Relaxed surfaces of YIn11N12 (Pmc21)

Miller indices refer to the conventional cell with roughly a = 21.4 Å, b = 6.2 Å, c = 5.7 Å. A slab's termination, or an adsorbate's site, needn't be the most stable one. Unless it was free, the lattice is the bulk crystal's, which may come from another functional.

A (010) slab (44 In, 48 N and 4 Y atoms), relaxed in r2SCAN+rVV10:
96
Lattice="5.6982 0 0 0 21.4076 0 0 0 25.6017" pbc="T T F"
Y 2.857 0 7.51
N 0.671 3.59 7.639
N 0.671 17.818 7.639
N 0.758 0 7.745
N 0.67 7.142 7.707
N 0.669 10.704 7.707
N 0.67 14.265 7.707
In 2.691 3.609 7.982
In 2.691 7.15 7.989
In 2.691 10.704 7.985
In 2.691 14.258 7.989
In 2.691 17.799 7.982
In 0.035 1.808 8.593
N 3.547 1.788 8.638
In 0.027 5.353 8.619
In 0.024 8.923 8.629
In 0.024 12.485 8.629
In 0.027 16.054 8.619
In 0.035 19.6 8.593
N 3.547 19.619 8.638
N 3.572 5.376 8.737
N 3.569 8.927 8.733
N 3.569 12.481 8.733
N 3.572 16.032 8.737
In 2.841 1.807 10.724
N 0.69 1.869 10.692
N 0.694 5.373 10.745
N 0.694 16.035 10.745
N 0.69 19.539 10.692
In 2.841 19.601 10.724
In 2.851 5.357 10.834
N 0.694 8.927 10.752
In 2.85 8.922 10.829
N 0.694 12.481 10.752
In 2.85 12.485 10.829
In 2.851 16.051 10.834
Y 0.021 0 11.698
N 3.447 0 11.719
In 0.022 3.597 11.746
In 0.025 7.147 11.741
In 0.025 10.704 11.745
In 0.025 14.261 11.741
In 0.022 17.811 11.746
N 3.547 3.562 11.781
N 3.555 7.142 11.793
N 3.555 10.704 11.79
N 3.555 14.266 11.793
N 3.547 17.846 11.781
N 0.698 3.562 13.821
N 0.705 7.142 13.809
N 0.706 10.704 13.811
N 0.705 14.266 13.809
N 0.698 17.846 13.821
N 0.598 0 13.882
Y 2.87 0 13.904
In 2.872 3.597 13.856
In 2.874 7.147 13.861
In 2.874 10.704 13.857
In 2.874 14.261 13.861
In 2.872 17.811 13.856
In 0.002 5.357 14.767
In 0.001 8.922 14.772
In 0.001 12.485 14.772
In 0.002 16.051 14.767
In 5.69 1.807 14.878
N 3.54 1.869 14.909
N 3.544 5.373 14.856
N 3.544 8.927 14.85
N 3.544 12.481 14.85
N 3.544 16.035 14.856
N 3.54 19.539 14.909
In 5.69 19.601 14.878
N 0.723 5.376 16.865
N 0.72 8.927 16.868
N 0.72 12.481 16.868
N 0.723 16.032 16.865
N 0.697 1.788 16.963
In 2.884 1.808 17.008
In 2.876 5.353 16.983
In 2.873 8.923 16.972
In 2.873 12.485 16.972
In 2.876 16.054 16.983
N 0.697 19.619 16.963
In 2.884 19.6 17.008
In 5.54 3.609 17.619
In 5.54 7.15 17.613
In 5.54 10.704 17.616
In 5.54 14.258 17.613
In 5.54 17.799 17.619
N 3.607 0 17.857
N 3.519 7.142 17.895
N 3.518 10.704 17.895
N 3.519 14.265 17.895
N 3.52 3.59 17.963
N 3.52 17.818 17.963
Y 0.008 0 18.092

A (010) slab (44 In, 48 N and 4 Y atoms), relaxed in r2SCAN+rVV10:
96
Lattice="5.6982 0 0 0 21.4076 0 0 0 25.6088" pbc="T T F"
N 0.686 1.886 7.633
N 0.686 19.522 7.633
N 0.689 5.418 7.68
N 0.685 8.937 7.7
N 0.685 12.471 7.7
N 0.689 15.99 7.68
In 2.702 1.865 7.858
In 2.702 19.542 7.858
In 2.708 5.389 7.966
In 2.706 8.931 7.973
In 2.706 12.477 7.973
In 2.708 16.019 7.966
Y 0.003 0 8.494
N 3.43 0 8.573
In 0.039 3.64 8.588
In 0.037 7.17 8.636
In 0.037 10.704 8.635
In 0.037 14.238 8.636
In 0.039 17.768 8.588
N 3.582 3.603 8.712
N 3.583 7.158 8.734
N 3.583 10.704 8.73
N 3.583 14.249 8.734
N 3.582 17.805 8.712
N 0.586 0 10.744
N 0.694 3.605 10.715
N 0.694 17.803 10.715
Y 2.851 0 10.794
In 2.851 3.613 10.813
N 0.702 7.151 10.758
In 2.857 7.156 10.826
N 0.704 10.704 10.756
In 2.859 10.704 10.822
N 0.702 14.256 10.758
In 2.857 14.251 10.826
In 2.851 17.794 10.813
In 0.009 1.841 11.736
In 0.03 5.369 11.746
In 0.03 16.039 11.746
In 0.009 19.566 11.736
N 3.538 1.861 11.814
N 3.56 5.381 11.794
In 0.033 8.928 11.753
N 3.565 8.931 11.792
In 0.033 12.479 11.753
N 3.565 12.477 11.792
N 3.56 16.026 11.794
N 3.538 19.547 11.814
N 0.689 1.861 13.795
N 0.711 5.381 13.815
N 0.716 8.931 13.817
N 0.716 12.477 13.817
N 0.711 16.026 13.815
N 0.689 19.547 13.795
In 2.858 1.841 13.873
In 2.879 5.369 13.863
In 2.882 8.928 13.856
In 2.882 12.479 13.856
In 2.879 16.039 13.863
In 2.858 19.566 13.873
Y 0.002 0 14.814
In 0.002 3.613 14.796
In 0.008 7.156 14.783
In 0.01 10.704 14.786
In 0.008 14.251 14.783
In 0.002 17.794 14.796
N 3.435 0 14.865
N 3.543 3.605 14.894
N 3.551 7.151 14.85
N 3.553 10.704 14.852
N 3.551 14.256 14.85
N 3.543 17.803 14.894
N 0.733 3.603 16.897
N 0.734 7.158 16.875
N 0.734 10.704 16.879
N 0.734 14.249 16.875
N 0.733 17.805 16.897
N 0.581 0 17.036
In 2.888 3.64 17.021
In 2.886 7.17 16.972
In 2.886 10.704 16.974
In 2.886 14.238 16.972
In 2.888 17.768 17.021
Y 2.853 0 17.115
In 5.557 5.389 17.643
In 5.555 8.931 17.636
In 5.555 12.477 17.636
In 5.557 16.019 17.643
In 5.551 1.865 17.751
In 5.551 19.542 17.751
N 3.538 5.418 17.929
N 3.534 8.937 17.909
N 3.534 12.471 17.909
N 3.538 15.99 17.929
N 3.535 1.886 17.975
N 3.535 19.522 17.975

A (100) slab (22 In, 24 N and 2 Y atoms), relaxed in r2SCAN+rVV10 with the first 24 atoms held:
48
Lattice="5.6982 0 0 0 6.1589 0 0 0 34.8349" pbc="T T F"
N 0.684 1.021 12.947
N 3.533 5.138 12.947
In 2.85 1.026 12.955
In 0.001 5.133 12.955
In 0.001 2.054 14.714
N 3.534 2.059 14.718
N 0.685 4.1 14.718
In 2.85 4.104 14.714
N 0.685 1.022 16.481
In 2.85 1.025 16.481
In 0.001 5.134 16.481
N 3.534 5.137 16.481
In 0.001 2.054 18.248
N 3.534 2.059 18.244
N 0.685 4.1 18.244
In 2.85 4.104 18.248
N 0.684 1.021 20.015
In 2.85 1.026 20.008
In 0.001 5.133 20.008
N 3.533 5.138 20.015
In 0.002 2.05 21.784
N 3.535 2.063 21.766
N 0.686 4.095 21.766
In 2.851 4.109 21.784
N 3.527 2.02 7.623
N 0.678 4.139 7.623
In 5.566 2.236 7.848
In 2.717 3.923 7.848
N 0.686 1.025 9.414
In 2.846 1.007 9.377
N 3.535 5.134 9.414
In 5.695 5.152 9.377
N 3.524 2.046 11.18
In 5.691 2.062 11.2
N 0.675 4.113 11.18
In 2.842 4.096 11.2
N 0.689 1.012 23.545
In 2.858 1.039 23.537
In 0.009 5.12 23.537
N 3.538 5.147 23.545
In 0.02 2.016 25.338
N 3.527 2.07 25.314
N 0.678 4.089 25.314
In 2.87 4.143 25.338
N 0.678 0.988 27.122
N 3.527 5.171 27.122
Y 2.894 1.093 27.183
Y 0.045 5.066 27.183

A (610) slab (88 In, 96 N and 8 Y atoms), relaxed in r2SCAN+rVV10:
192
Lattice="5.6982 0 0 0 42.7064 0 0 0 25.767" pbc="T T F"
Y 5.686 36.368 7.473
N 3.548 40.067 7.63
N 3.547 0.965 7.731
N 3.539 4.541 7.73
N 3.51 29.31 7.747
N 3.518 32.859 7.742
N 3.592 36.378 7.666
N 3.53 8.074 7.8
N 3.524 11.61 7.807
N 3.519 15.139 7.819
N 3.516 18.675 7.81
N 3.513 22.221 7.783
N 3.511 25.765 7.766
In 5.581 0.941 7.907
In 5.572 40.041 7.867
In 5.561 4.515 8.023
In 5.533 25.763 8.041
In 5.531 29.303 8.029
In 5.554 8.071 8.057
In 5.544 11.605 8.091
In 5.54 15.14 8.091
In 5.537 18.676 8.083
In 5.534 22.22 8.058
In 5.54 32.84 8.055
In 2.899 2.752 8.639
N 0.581 38.181 8.633
Y 2.894 38.224 8.629
N 0.74 41.835 8.578
In 2.901 41.845 8.554
N 0.74 2.707 8.716
In 2.891 6.29 8.716
In 2.881 9.839 8.746
In 2.867 20.454 8.726
In 2.865 23.997 8.707
In 2.865 27.542 8.69
In 2.868 31.086 8.676
N 0.694 34.662 8.709
In 2.881 34.656 8.658
N 0.736 6.288 8.785
N 0.729 9.833 8.844
In 2.876 13.37 8.762
In 2.871 16.908 8.755
N 0.716 20.455 8.827
N 0.714 23.996 8.808
N 0.713 27.537 8.792
N 0.718 31.067 8.788
N 0.724 13.374 8.854
N 0.719 16.911 8.852
N 3.461 41.765 10.744
In 0.004 2.709 10.813
N 3.552 2.76 10.752
N 3.538 20.463 10.847
N 3.537 24.008 10.829
N 3.537 27.555 10.812
N 3.539 31.104 10.797
In 0.002 34.67 10.793
N 3.539 34.662 10.772
N 3.545 38.203 10.818
In 5.698 38.171 10.787
Y 0.034 41.752 10.775
In 0.015 6.284 10.876
N 3.554 6.307 10.851
In 0.007 9.825 10.939
N 3.551 9.848 10.861
In 0 13.374 10.946
N 3.544 13.37 10.884
N 3.539 16.909 10.877
In 5.694 16.911 10.946
In 5.692 20.462 10.92
In 5.691 24.007 10.901
In 5.691 27.553 10.886
In 5.694 31.102 10.881
Y 2.889 0.927 11.831
N 0.712 4.48 11.78
In 2.879 4.501 11.791
In 2.867 22.24 11.838
In 2.867 25.787 11.82
N 0.701 29.328 11.85
In 2.868 29.334 11.803
N 0.697 32.897 11.81
In 2.865 32.892 11.774
N 0.709 36.419 11.8
In 2.877 36.427 11.799
N 0.702 39.917 11.834
In 2.873 39.976 11.805
N 0.603 0.916 11.855
N 0.715 8.038 11.894
In 2.887 8.081 11.87
N 0.712 11.601 11.91
In 2.88 11.6 11.899
N 0.703 15.143 11.927
In 2.871 15.138 11.891
N 0.701 18.694 11.9
In 2.868 18.694 11.853
N 0.7 22.24 11.882
N 0.7 25.784 11.864
N 3.552 32.892 13.84
Y 0.04 4.402 13.936
N 3.452 4.414 13.912
N 3.551 8.119 13.933
N 3.551 18.707 13.917
In 0.017 22.249 13.947
N 3.549 22.251 13.903
In 0.018 25.795 13.929
N 3.549 25.796 13.885
In 0.019 29.342 13.914
N 3.551 29.341 13.867
In 0.022 32.898 13.876
In 0.031 36.435 13.868
N 3.561 36.435 13.857
In 0.038 39.955 13.897
N 3.564 39.997 13.873
In 0.03 0.829 13.976
N 3.561 0.849 13.987
In 0.024 8.059 13.962
In 0.028 11.609 13.968
N 3.559 11.617 13.967
In 0.016 15.144 13.993
N 3.546 15.138 13.957
In 0.019 18.701 13.964
In 2.843 27.574 14.847
In 2.845 31.125 14.821
In 2.85 34.662 14.821
In 2.856 38.21 14.828
N 0.696 9.833 14.949
In 2.845 16.934 14.886
In 2.842 20.483 14.881
N 0.687 24.027 14.938
In 2.842 24.029 14.866
N 0.689 27.572 14.92
N 0.69 31.127 14.89
N 0.695 34.665 14.883
N 0.702 38.188 14.906
N 0.705 41.729 14.916
In 2.864 41.752 14.891
N 0.703 2.569 15.015
In 2.853 2.62 14.954
N 0.612 6.27 15.023
Y 2.883 6.283 14.992
In 2.848 9.865 14.98
N 0.69 13.373 14.995
In 2.851 13.366 14.974
N 0.69 16.932 14.97
N 0.688 20.48 14.955
N 3.565 27.581 16.94
N 3.568 31.125 16.915
N 3.573 34.662 16.913
N 3.578 38.203 16.923
N 3.567 16.969 16.979
N 3.562 20.499 16.975
N 3.563 24.04 16.959
In 0.018 27.582 17.041
In 0.021 31.128 17.012
In 0.027 34.666 17.005
In 0.032 38.197 17.021
N 3.585 41.747 16.982
In 0.05 2.577 17.128
N 3.589 2.622 17.051
Y 0.045 9.811 17.138
N 3.43 9.855 17.134
In 0.032 13.38 17.109
N 3.543 13.374 17.058
In 0.019 16.949 17.091
In 0.016 20.494 17.077
In 0.016 24.039 17.06
In 0.042 41.745 17.051
In 0.052 6.191 17.213
N 3.589 6.201 17.189
In 2.712 0.815 17.744
In 2.691 15.196 17.712
In 2.682 18.733 17.738
In 2.684 22.273 17.726
In 2.685 25.815 17.709
In 2.688 29.36 17.684
In 2.691 32.896 17.676
In 2.695 36.431 17.676
In 2.704 39.965 17.71
In 2.732 4.388 17.86
In 2.723 7.994 17.9
N 0.67 32.897 17.948
N 0.69 0.788 18.037
N 0.698 4.364 18.036
N 0.669 15.176 18.025
N 0.661 18.726 18.02
N 0.662 22.271 18.001
N 0.664 25.815 17.984
N 0.667 29.361 17.957
N 0.675 36.426 17.96
N 0.681 39.962 17.967
N 0.699 7.969 18.137
N 0.743 11.658 18.101
Y 2.837 11.668 18.294

A (110) slab (44 In, 48 N and 4 Y atoms), relaxed in r2SCAN+rVV10:
96
Lattice="5.6982 0 0 0 22.2759 0 0 0 27.13" pbc="T T F"
N 0.7 12.285 7.632
In 2.729 12.452 7.917
N 0.71 21.906 8.007
N 3.556 14.341 8.162
In 5.593 14.064 8.332
In 2.739 21.989 8.268
N 3.572 1.564 8.699
N 0.686 8.867 8.651
In 5.626 1.369 8.794
In 2.711 8.963 8.914
In 0.034 10.824 9.048
N 3.573 10.881 9.124
N 0.691 18.184 9.054
In 2.721 18.279 9.265
Y 0.014 20.249 9.323
N 3.435 20.28 9.403
N 0.683 5.437 9.653
In 2.714 5.524 9.917
In 0.036 7.415 10.034
N 3.578 7.451 10.123
N 0.714 14.839 10.149
In 2.869 14.884 10.11
In 0.028 16.84 10.525
In 2.871 2.092 10.644
N 3.568 16.864 10.599
N 0.712 2.074 10.65
In 0.024 4.063 11.105
N 0.702 11.43 11.089
In 2.866 11.463 11.147
N 3.569 4.054 11.164
N 0.575 20.872 11.499
In 0.024 13.402 11.614
N 3.555 13.446 11.601
Y 2.859 20.892 11.556
In 5.697 0.613 12.098
N 3.526 0.666 12.144
N 0.702 8.006 12.077
In 2.861 8.032 12.139
In 0.036 9.994 12.549
N 0.696 17.405 12.522
N 3.561 10.015 12.584
In 2.858 17.402 12.591
In 0.006 19.396 13.002
N 0.703 4.595 13.108
N 3.528 19.389 13.068
In 2.862 4.579 13.154
In 0.029 6.591 13.547
N 3.559 6.581 13.558
N 0.71 13.992 13.572
In 2.879 13.982 13.583
In 0.013 15.994 13.976
N 3.552 15.978 14.022
N 0.679 1.185 14.062
In 2.855 1.177 14.128
In 0.008 3.171 14.539
N 0.712 10.559 14.546
N 3.546 3.168 14.608
In 2.885 10.579 14.581
In 0.012 12.541 14.991
N 0.677 19.907 14.986
In 2.848 19.96 15.032
N 3.551 12.567 15.053
N 0.706 7.127 15.529
In 2.873 7.171 15.516
Y 0.01 21.957 15.574
N 3.424 21.977 15.631
In 0.017 9.11 15.983
N 3.551 9.143 16.041
N 0.72 16.519 15.966
In 2.873 16.51 16.025
N 0.719 3.709 16.531
In 0.021 18.481 16.486
N 3.561 18.499 16.48
In 2.877 3.733 16.605
In 0.02 5.689 17.02
N 3.563 5.734 16.981
N 0.728 13.122 17.007
In 2.885 13.158 17.096
In 5.563 15.049 17.213
N 3.532 15.136 17.477
N 0.586 0.293 17.727
Y 2.863 0.324 17.807
In 5.57 2.294 17.865
N 0.724 9.692 18.006
N 3.54 2.389 18.076
In 2.883 9.749 18.082
In 5.56 11.61 18.216
In 2.777 19.204 18.336
N 0.723 19.009 18.431
N 3.535 11.706 18.479
In 2.744 6.509 18.798
In 5.588 20.86 18.862
N 0.707 6.232 18.968
N 3.56 20.943 19.123
In 5.578 8.121 19.213
N 3.549 8.288 19.498

A (210) slab (44 In, 48 N and 4 Y atoms), relaxed in r2SCAN+rVV10 with the first 32 atoms held:
96
Lattice="5.6982 0 0 0 24.6984 0 0 0 24.3289" pbc="T T F"
In 5.69 2.644 11.236
N 3.527 2.68 11.247
N 0.686 6.739 11.243
N 0.573 0.541 11.335
Y 2.854 0.544 11.341
In 2.851 6.73 11.263
In 0.001 8.781 11.265
N 3.533 8.777 11.273
N 0.685 12.859 11.281
In 2.85 12.86 11.283
In 0.001 14.905 11.295
N 3.534 14.904 11.3
N 0.686 18.973 11.309
In 2.851 18.995 11.312
In 0.003 21.013 11.315
N 3.533 21.047 11.333
N 0.678 3.682 12.988
In 2.84 3.674 13.025
In 0.003 5.719 13.01
N 3.533 5.717 13.048
N 0.684 9.795 13.042
In 2.85 9.804 13.043
In 0.001 11.843 13.057
N 3.534 11.848 13.059
N 0.685 15.922 13.07
In 2.85 15.928 13.072
In 0.001 17.966 13.086
N 3.533 17.975 13.087
N 0.684 22.053 13.08
In 2.852 22.051 13.119
N 3.527 24.088 13.141
In 5.69 24.096 13.104
N 0.703 0.616 7.671
N 3.545 2.664 7.688
N 0.686 6.707 7.676
N 3.537 8.833 7.689
N 0.689 12.833 7.7
N 3.538 14.952 7.717
N 0.688 18.878 7.703
N 3.544 21.032 7.739
In 5.598 2.508 7.848
In 2.743 0.752 7.873
In 2.726 6.928 7.898
In 5.577 8.611 7.906
In 2.729 13.045 7.923
In 5.579 14.736 7.926
In 2.721 19.133 7.946
In 5.58 20.776 7.952
In 2.865 3.691 9.437
In 0.01 5.704 9.44
Y 0.008 24.133 9.396
N 3.429 24.146 9.441
N 0.703 3.672 9.452
N 3.549 5.723 9.462
N 0.7 9.807 9.482
In 2.86 9.813 9.463
In 0.01 11.836 9.465
N 3.549 11.845 9.495
N 0.703 15.914 9.513
In 2.861 15.931 9.491
In 0.011 17.936 9.503
N 3.55 17.962 9.535
N 0.696 21.994 9.506
In 2.853 22.058 9.484
Y 0.03 2.55 14.837
N 0.694 6.736 14.804
N 3.538 8.759 14.821
In 5.697 8.757 14.847
N 0.697 12.858 14.848
N 0.695 0.399 14.891
In 2.855 0.485 14.906
N 3.421 2.577 14.861
In 2.852 6.71 14.87
In 2.857 12.868 14.874
In 0.01 14.887 14.88
N 3.549 14.898 14.854
N 0.699 18.996 14.869
In 2.86 19.005 14.907
In 0.011 21.025 14.904
N 3.546 21.043 14.912
In 5.588 5.53 16.364
In 2.723 9.957 16.39
In 5.571 11.647 16.412
In 2.73 16.091 16.429
In 5.578 17.786 16.438
In 5.558 23.909 16.442
N 3.524 5.61 16.531
In 2.718 22.286 16.45
N 0.7 3.645 16.633
N 0.683 9.743 16.621
N 3.531 11.862 16.634
N 0.689 15.882 16.647
N 3.538 17.995 16.663
N 0.684 22.014 16.68
N 3.524 24.206 16.711
Y 2.862 3.594 16.801

A (310) slab (66 In, 72 N and 6 Y atoms), relaxed in r2SCAN+rVV10:
144
Lattice="5.6982 0 0 0 28.2785 0 0 0 28.5817" pbc="T T F"
N 3.534 1.415 7.636
N 3.538 10.77 7.672
N 3.541 20.127 7.67
In 5.56 1.188 7.92
In 5.569 10.597 7.946
In 5.574 19.94 7.968
N 0.68 27.537 8.006
N 0.696 8.697 8.105
N 0.693 18.037 8.1
In 2.711 27.89 8.24
In 2.734 8.962 8.296
In 2.729 18.319 8.291
Y 5.695 23.581 8.614
N 3.579 23.513 8.816
N 3.532 4.777 8.877
N 3.529 14.153 8.88
In 2.877 2.795 9.139
In 5.567 4.664 9.114
In 2.875 12.169 9.149
In 5.563 14.046 9.135
In 2.88 21.548 9.14
N 0.712 2.717 9.175
N 0.714 12.108 9.223
N 0.683 21.533 9.168
In 0.01 8.058 10.022
In 0.007 17.433 10.032
In 0.004 26.917 9.956
N 3.546 26.999 9.98
N 3.552 8.082 10.064
N 3.549 17.454 10.067
N 0.576 24.858 10.343
In 2.868 6.072 10.403
In 2.865 15.442 10.41
Y 2.887 24.878 10.374
N 0.712 6.069 10.451
N 0.71 15.451 10.469
In 0.009 20.838 11.146
N 3.536 20.837 11.14
In 0.011 2.043 11.169
N 3.539 2.076 11.158
In 0.007 11.422 11.212
N 3.539 11.447 11.157
N 0.696 0.034 11.471
In 2.864 0.062 11.542
N 0.698 9.421 11.582
In 2.867 9.449 11.609
N 0.691 18.824 11.566
In 2.86 18.841 11.592
In 0.006 24.158 12.339
In 0.01 5.422 12.409
N 3.548 5.449 12.376
In 0.005 14.803 12.422
N 3.543 14.807 12.387
N 3.546 24.167 12.412
N 0.702 3.39 12.699
In 2.878 3.432 12.71
N 0.7 12.783 12.727
In 2.87 12.784 12.707
N 0.706 22.153 12.696
In 2.876 22.151 12.715
In 0.014 8.776 13.52
N 3.549 8.772 13.534
In 0.014 18.168 13.503
N 3.547 18.164 13.517
Y 0.023 27.553 13.47
N 3.443 27.564 13.482
N 0.704 6.776 13.92
In 2.87 6.766 13.935
N 0.698 16.164 13.928
In 2.863 16.158 13.911
N 0.693 25.466 13.913
In 2.856 25.511 13.923
In 0.021 21.513 14.647
In 0.007 2.768 14.659
N 3.542 2.812 14.669
In 0.014 12.12 14.671
N 3.547 12.114 14.654
N 3.553 21.502 14.662
N 0.7 19.506 15.048
N 0.594 0.714 15.1
Y 2.872 0.725 15.111
N 0.698 10.114 15.064
In 2.863 10.111 15.079
In 2.863 19.502 15.062
In 0.027 6.127 15.867
N 3.555 6.126 15.885
In 0.021 15.495 15.875
N 3.549 15.496 15.854
In 0.029 24.846 15.872
N 3.551 24.889 15.882
N 0.697 4.112 16.17
In 2.855 4.121 16.242
N 0.694 13.471 16.195
In 2.854 13.475 16.16
N 0.698 22.83 16.205
In 2.859 22.857 16.172
In 0.011 9.437 16.99
N 3.54 9.454 17.015
In 0.018 18.829 16.972
N 3.548 18.858 17
In 0.015 28.216 17.04
N 3.545 28.244 17.111
N 0.687 7.442 17.441
In 2.858 7.44 17.435
N 0.69 16.832 17.425
In 2.856 16.856 17.37
N 0.689 26.202 17.424
In 2.86 26.236 17.413
N 3.559 12.828 18.112
N 3.561 22.21 18.131
Y 0.038 3.4 18.207
N 3.425 3.421 18.239
In 0.016 12.836 18.172
In 0.019 22.206 18.179
N 0.7 10.825 18.514
N 0.703 20.196 18.518
N 0.697 1.279 18.602
In 2.853 1.361 18.626
In 2.857 10.845 18.55
In 2.859 20.22 18.56
In 0.03 6.73 19.442
N 3.532 6.746 19.413
In 2.714 14.232 19.447
In 0.026 16.11 19.433
N 3.563 16.17 19.359
In 0.027 25.484 19.443
N 3.561 25.562 19.407
In 2.718 23.614 19.467
N 0.68 14.125 19.701
N 0.683 23.502 19.705
N 0.729 4.766 19.765
Y 2.846 4.698 19.968
In 5.56 0.389 20.342
In 5.579 9.96 20.291
In 5.583 19.317 20.286
N 3.542 10.241 20.482
N 3.545 19.581 20.477
N 3.529 0.741 20.576
In 2.725 8.338 20.614
In 2.72 17.681 20.636
In 2.711 27.091 20.661
N 0.692 8.151 20.911
N 0.689 17.508 20.91
N 0.685 26.863 20.946
